Relaxed surfaces of Ca2SiO4 (Pnma)

Miller indices refer to the conventional cell with roughly a = 11.2 Å, b = 6.7 Å, c = 5.1 Å. A slab's termination, or an adsorbate's site, needn't be the most stable one. Unless it was free, the lattice is the bulk crystal's, which may come from another functional.

A (100) slab (8 Ca, 16 O and 4 Si atoms), relaxed in r2SCAN+rVV10:
28
Lattice="5.0643 0 0 0 6.7256 0 0 0 25.473" pbc="T T F"
Ca 2.721 1.681 7.852
O 3.496 3.669 8.204
O 3.496 6.419 8.204
Si 2.915 5.044 8.9
O 1.316 5.044 9.092
O 1.441 1.681 9.549
Ca 0.013 3.414 9.981
Ca 0.013 6.674 9.981
O 3.612 5.044 10.417
O 3.761 1.681 10.945
Si 2.146 1.681 11.07
O 1.495 0.374 11.804
O 1.495 2.989 11.804
Ca 2.461 5.044 12.37
Ca 4.993 1.681 13.103
O 4.027 3.737 13.669
O 4.027 6.352 13.669
Si 4.678 5.044 14.403
O 1.229 5.044 14.528
O 1.08 1.681 15.055
Ca 2.546 0.052 15.492
Ca 2.546 3.311 15.492
O 3.974 5.044 15.924
O 3.848 1.681 16.38
Si 0.383 1.681 16.573
O 0.964 0.307 17.269
O 0.964 3.056 17.269
Ca 0.189 5.044 17.621

A (121) slab (32 Ca, 64 O and 16 Si atoms), relaxed in r2SCAN+rVV10:
112
Lattice="12.1582 0 0 4.2189 11.4849 0 0 0 25.5092" pbc="T T F"
O 8.076 0.582 7.717
O 3.792 4.373 7.673
O 4.12 1.66 7.985
O 10.45 2.127 8.022
O 12.593 8.28 8.199
Ca 7.972 10.94 8.31
O 6.73 9.002 8.362
O 9.711 9.733 8.362
Ca 5.59 5.336 8.495
Ca 14.841 7.938 8.532
Si 9.2 1.297 8.631
Ca 6.331 1.727 8.566
Ca 8.696 7.874 8.574
Ca 12.504 2.262 8.684
Si 3.777 3.11 8.665
Si 12.164 6.865 8.729
O 4.094 9.706 8.669
O 13.374 5.885 8.872
O 10.663 6.507 9.065
O 4.778 7.261 9.145
Ca 11.717 10.219 9.102
Si 5.364 8.834 9.193
O 7.728 5.691 9.268
O 8.326 2.508 9.434
Ca 9.694 4.263 9.426
O 2.406 2.927 9.567
O 5.111 3.437 9.653
O 9.557 0.189 9.815
O 11.663 3.622 10.361
O 6.414 0.438 10.457
O 7.981 11.2 10.533
O 12.373 1.154 10.664
Ca 15.602 10.581 10.736
O 5.478 9.139 10.811
Ca 13.71 4.718 10.852
Si 7.817 6.112 10.858
O 8.299 7.684 10.861
O 14.575 8.287 10.865
O 11.975 9.034 11.256
Si 5.095 0.2 11.357
Ca 2.395 1.378 11.365
Ca 8.356 1.385 11.379
Si 11.828 2.463 11.52
O 9.094 5.291 11.49
Ca 4.407 7.188 11.456
Ca 10.423 7.28 11.496
O 6.423 5.901 11.682
O 12.642 6.573 11.741
Si 13.231 8.126 11.77
Ca 5.436 3.677 11.941
Ca 7.414 9.465 12.025
O 4.589 1.599 12.083
O 3.435 5.092 12.139
O 10.449 2.187 12.324
O 13.113 2.944 12.422
O 9.482 10.601 12.577
O 7.393 2.934 12.932
O 15.921 10.591 13.087
O 6.426 11.348 13.185
O 8.067 0.451 13.426
O 13.44 8.443 13.37
Ca 9.461 4.07 13.484
Ca 11.439 9.858 13.568
Si 3.644 5.409 13.739
O 4.234 6.962 13.768
O 10.453 7.634 13.827
Ca 6.452 6.255 14.013
O 7.782 8.244 14.019
Si 5.047 11.072 13.989
Ca 4.301 0.665 14.13
Ca 10.262 0.672 14.145
Ca 12.469 6.347 14.053
Si 7.562 1.85 14.152
O 4.901 4.501 14.254
O 2.3 5.247 14.644
O 8.576 5.851 14.648
O 11.398 4.396 14.698
Si 9.059 7.423 14.651
Ca 15.324 8.817 14.658
O 12.442 0.896 14.846
Ca 1.273 2.954 14.773
O 8.895 2.335 14.976
O 6.243 1.612 15.052
O 5.212 9.913 15.148
O 3.1 1.861 15.695
O 11.764 10.098 15.856
O 14.469 10.608 15.943
Ca 7.182 9.272 16.083
O 8.549 11.027 16.076
O 9.147 7.844 16.241
Si 11.511 4.701 16.316
Ca 5.159 3.315 16.407
O 12.098 6.274 16.364
O 6.212 7.028 16.445
O 3.501 7.65 16.637
O 12.782 3.829 16.84
Si 4.711 6.669 16.78
Si 13.098 10.425 16.844
Ca 4.372 11.273 16.825
Ca 6.326 0.323 16.943
Si 3.456 0.753 16.878
Ca 8.179 5.661 16.935
Ca 14.192 5.597 16.977
Ca 11.285 8.199 17.014
O 7.165 3.802 17.148
O 10.146 4.533 17.147
Ca 8.904 2.595 17.199
O 4.283 5.255 17.311
O 8.536 0.39 17.524
O 6.426 11.408 17.487
O 4.581 1.468 17.792
O 13.083 9.162 17.836

A (010) slab (32 Ca, 64 O and 16 Si atoms), relaxed in r2SCAN+rVV10 with the first 44 atoms held:
112
Lattice="10.1286 0 0 0 11.138 0 0 0 28.4712" pbc="T T F"
O 1.502 0.44 12.554
O 6.566 0.44 12.554
Ca 2.587 2.442 12.554
Ca 7.652 2.442 12.554
Si 0.368 4.492 12.554
O 3.808 4.538 12.554
Si 5.432 4.492 12.554
O 8.872 4.538 12.554
O 1.03 6.009 12.554
O 6.094 6.009 12.554
Ca 5.009 8.011 12.554
Ca 10.073 8.011 12.554
Si 2.164 10.061 12.554
O 3.789 10.107 12.554
Si 7.228 10.061 12.554
O 8.853 10.107 12.554
O 1.03 3.753 13.866
O 6.094 3.753 13.866
O 1.503 9.322 13.866
O 6.567 9.322 13.866
Ca 0 0 14.236
Ca 5.064 0 14.236
Ca 2.532 5.569 14.236
Ca 7.596 5.569 14.236
O 3.562 1.816 14.605
O 8.626 1.816 14.605
O 4.035 7.385 14.605
O 9.099 7.385 14.605
O 1.276 1.031 15.917
O 6.34 1.031 15.917
Si 2.9 1.077 15.917
Si 7.964 1.077 15.917
Ca 0.055 3.127 15.917
Ca 5.12 3.127 15.917
O 4.034 5.129 15.917
O 9.098 5.129 15.917
O 1.256 6.6 15.917
Si 4.696 6.646 15.917
O 6.321 6.6 15.917
Si 9.761 6.646 15.917
Ca 2.477 8.696 15.917
Ca 7.541 8.696 15.917
O 3.562 10.698 15.917
O 8.627 10.698 15.917
Ca 7.811 5.418 7.701
Ca 4.849 10.987 7.701
O 3.645 1.724 7.913
O 9.015 7.293 7.913
O 7.941 2.589 8.23
O 4.72 8.158 8.23
O 4.259 5.31 8.834
O 8.401 10.879 8.834
Si 7.755 1.218 9.138
Si 4.906 6.787 9.138
O 6.124 0.952 9.184
Si 2.846 1.177 9.235
Ca 5.081 3.144 9.237
O 6.536 6.521 9.184
Si 9.814 6.746 9.235
Ca 7.58 8.713 9.237
O 1.25 1.264 9.289
O 9.274 5.166 9.291
O 1.282 6.833 9.289
O 3.387 10.735 9.291
Ca 9.99 3.038 9.444
Ca 2.67 8.607 9.444
O 3.588 1.912 10.521
O 9.073 7.481 10.521
O 8.524 1.657 10.557
Ca 2.585 5.472 10.646
O 4.136 7.226 10.557
Ca 10.076 11.041 10.646
Ca 5.022 0.041 10.939
Ca 7.639 5.61 10.939
O 6.095 3.765 11.231
O 6.566 9.334 11.231
O 1.024 3.739 11.254
O 1.509 9.308 11.254
O 3.569 1.805 17.228
O 8.62 1.822 17.226
O 4.04 7.391 17.226
O 9.091 7.374 17.228
Ca 0.005 0.052 17.596
Ca 2.527 5.621 17.596
Ca 5.108 0.009 17.754
Ca 7.553 5.578 17.754
O 1.105 3.747 17.925
O 5.989 3.842 17.914
O 1.428 9.316 17.925
O 6.672 9.411 17.914
Ca 2.61 2.414 19.116
Ca 10.051 7.983 19.116
Ca 7.394 2.496 19.173
O 8.881 4.304 19.188
Ca 5.267 8.065 19.173
O 3.78 9.873 19.188
Si 0.341 4.353 19.256
Si 5.313 4.45 19.321
O 3.645 4.562 19.29
Si 2.191 9.922 19.256
Si 7.347 10.019 19.321
O 9.016 10.131 19.29
O 1.573 0.346 19.439
O 6.755 0.389 19.394
O 0.959 5.915 19.439
O 5.905 5.958 19.394
O 5.685 3.381 20.447
O 6.975 8.95 20.447
O 1.086 3.576 20.525
O 1.446 9.145 20.525
Ca 2.429 5.229 20.951
Ca 0.103 10.798 20.951

A (011) slab (24 Ca, 48 O and 12 Si atoms), relaxed in r2SCAN+rVV10:
84
Lattice="8.4191 0 0 0 11.138 0 0 0 27.1569" pbc="T T F"
O 6.148 10.172 7.427
Ca 8.119 9.539 7.593
O 1.796 5.753 7.724
O 8.177 7.539 8.507
Ca 1.456 3.613 8.642
O 3.773 9.394 8.628
Si 5.256 10.041 8.744
O 7.937 2.077 8.813
Ca 5.722 2.397 8.881
Si 1.001 6.493 8.864
O 3.667 3.455 9.126
O 4.925 0.425 9.385
O 0.421 10.73 9.407
O 0.236 5.195 9.645
Ca 6.629 6.137 9.649
Ca 2.699 11.1 9.596
O 4.457 6.042 9.658
Si 0.071 1.123 10.012
O 6.025 9.244 10
O 1.691 7.316 10.14
Si 4.217 4.545 10.214
O 1.532 1.765 10.411
O 5.769 4.004 10.501
Ca 3.854 7.995 10.467
Ca 8.289 8.784 10.685
O 7.492 0.996 11.315
O 3.236 4.61 11.54
Ca 5.423 10.995 11.545
Ca 1.062 5.679 11.646
O 3.241 10.068 11.554
O 7.436 6.86 11.691
Ca 2.582 2.503 12.405
Ca 6.789 3.226 12.407
O 0.822 9.382 12.638
O 5.001 7.503 12.69
O 4.835 1.851 12.811
Si 2.29 10.083 12.868
O 0.567 3.788 12.965
Si 6.446 6.775 12.971
O 1.935 0.493 13.319
O 6.073 5.211 13.379
Ca 8.098 0.118 13.573
Ca 3.811 5.687 13.584
O 1.554 6.062 13.838
O 5.836 10.78 13.778
Si 5.463 1.206 14.186
O 2.923 9.357 14.192
Si 1.2 4.514 14.289
O 7.074 7.42 14.346
O 6.908 1.934 14.467
O 2.668 3.813 14.519
Ca 5.119 8.795 14.749
Ca 0.908 8.072 14.752
Ca 2.428 0.11 15.51
O 4.473 1.291 15.466
O 0.249 4.499 15.603
Ca 6.486 5.426 15.612
O 0.254 10.179 15.617
O 4.417 6.565 15.842
Ca 3.62 3.215 16.472
Ca 8.055 2.426 16.69
O 1.958 7.334 16.746
O 6.14 9.573 16.656
Si 7.692 10.114 16.943
O 1.799 1.747 17.017
Si 3.419 6.692 17.145
O 5.884 3.675 17.157
O 7.452 0.473 17.499
Ca 5.28 0.568 17.508
O 3.254 10.764 17.512
Ca 0.791 5.531 17.561
O 3.068 5.161 17.75
O 6.984 5.994 17.771
O 8.242 9.024 18.03
Si 2.489 0.924 18.293
O 3.972 7.646 18.344
Ca 6.187 7.966 18.276
Si 6.653 4.472 18.413
O 8.136 3.825 18.529
Ca 2.034 9.182 18.515
O 3.732 1.97 18.65
O 1.693 0.184 19.433
Ca 3.789 3.97 19.564
O 5.76 4.603 19.73

A (010) slab (16 Ca, 32 O and 8 Si atoms), relaxed in r2SCAN+rVV10:
56
Lattice="5.0643 0 0 0 11.138 0 0 0 28.4712" pbc="T T F"
O 3.6 1.478 7.839
Ca 4.842 10.591 7.826
O 4.544 8.224 8.273
O 4.258 5.341 8.885
O 1.175 0.911 9.084
Ca 4.926 3.152 9.129
Si 2.808 1.018 9.181
Si 4.846 6.856 9.198
O 1.372 6.75 9.385
O 3.425 10.649 9.449
Ca 2.559 8.578 9.601
O 3.404 1.926 10.421
Ca 2.607 5.385 10.582
O 4.026 7.247 10.619
Ca 5.026 0.161 11.023
O 0.958 3.632 11.141
O 1.419 9.437 11.353
Si 0.366 4.464 12.436
O 1.06 5.953 12.387
O 3.805 4.49 12.461
Ca 5.045 7.976 12.526
Ca 2.582 2.459 12.627
O 3.757 10.169 12.622
O 1.465 0.5 12.691
Si 2.133 10.126 12.66
O 1.024 3.761 13.781
O 1.504 9.34 13.951
Ca 2.523 5.622 14.064
Ca 5.055 11.085 14.407
O 4.036 7.367 14.52
O 3.556 1.808 14.69
Ca 0.05 3.11 15.844
O 3.997 5.069 15.78
O 1.225 6.538 15.85
Si 4.665 6.581 15.811
Ca 2.512 8.731 15.945
O 1.273 1.079 16.011
Si 2.898 1.105 16.035
O 3.592 10.754 16.084
O 3.951 7.27 17.118
O 3.49 1.937 17.33
Ca 2.494 5.408 17.448
Ca 0.075 0.183 17.89
O 1.494 9.46 17.852
O 0.872 3.643 18.05
Ca 0.027 8.129 18.87
O 0.893 6.058 19.022
O 3.904 9.957 19.086
Ca 2.394 2.417 19.342
Si 0.276 4.551 19.29
Si 2.314 9.851 19.273
O 3.707 4.658 19.387
O 1.726 0.228 19.587
O 2.012 8.483 20.198
O 1.068 4.091 20.632
Ca 2.31 6.116 20.645

A (100) slab (16 Ca, 32 O and 8 Si atoms), relaxed in r2SCAN+rVV10 with the first 34 atoms held:
56
Lattice="5.0643 0 0 0 6.7256 0 0 0 36.611" pbc="T T F"
O 1.503 0.369 11.768
O 1.503 2.993 11.768
Ca 2.477 5.044 12.394
Ca 5.009 1.681 13.079
O 4.035 3.732 13.705
O 4.035 6.356 13.705
Si 4.696 5.044 14.444
O 1.256 5.044 14.49
O 1.03 1.681 15.081
Ca 2.532 0 15.521
Ca 2.532 3.363 15.521
O 4.034 5.044 15.961
Si 0.368 1.681 16.598
O 3.808 1.681 16.552
O 1.03 0.369 17.337
O 1.03 2.993 17.337
Ca 0.055 5.044 17.963
Ca 2.587 1.681 18.648
O 3.562 3.732 19.274
O 3.562 6.356 19.274
Si 2.9 5.044 20.013
O 1.276 5.044 20.059
O 1.502 1.681 20.65
Ca 0 0 21.09
Ca 0 3.363 21.09
O 3.562 5.044 21.53
O 3.789 1.681 22.121
Si 2.164 1.681 22.167
O 1.503 0.369 22.906
O 1.503 2.993 22.906
Ca 2.477 5.044 23.532
Ca 5.009 1.681 24.217
O 4.035 3.732 24.843
O 4.035 6.356 24.843
Ca 2.734 1.681 7.828
O 3.504 3.67 8.191
O 3.504 6.418 8.191
Si 2.92 5.044 8.888
O 1.32 5.044 9.064
O 1.45 1.681 9.52
Ca 0.021 3.417 9.956
Ca 0.021 6.671 9.956
O 3.613 5.044 10.408
O 3.771 1.681 10.929
Si 2.154 1.681 11.04
Si 4.686 5.044 25.571
O 1.239 5.044 25.682
O 1.081 1.681 26.203
Ca 2.553 0.054 26.655
Ca 2.553 3.308 26.655
O 3.983 5.044 27.091
O 3.852 1.681 27.547
Si 0.388 1.681 27.723
O 0.972 0.307 28.42
O 0.972 3.056 28.42
Ca 0.202 5.044 28.783
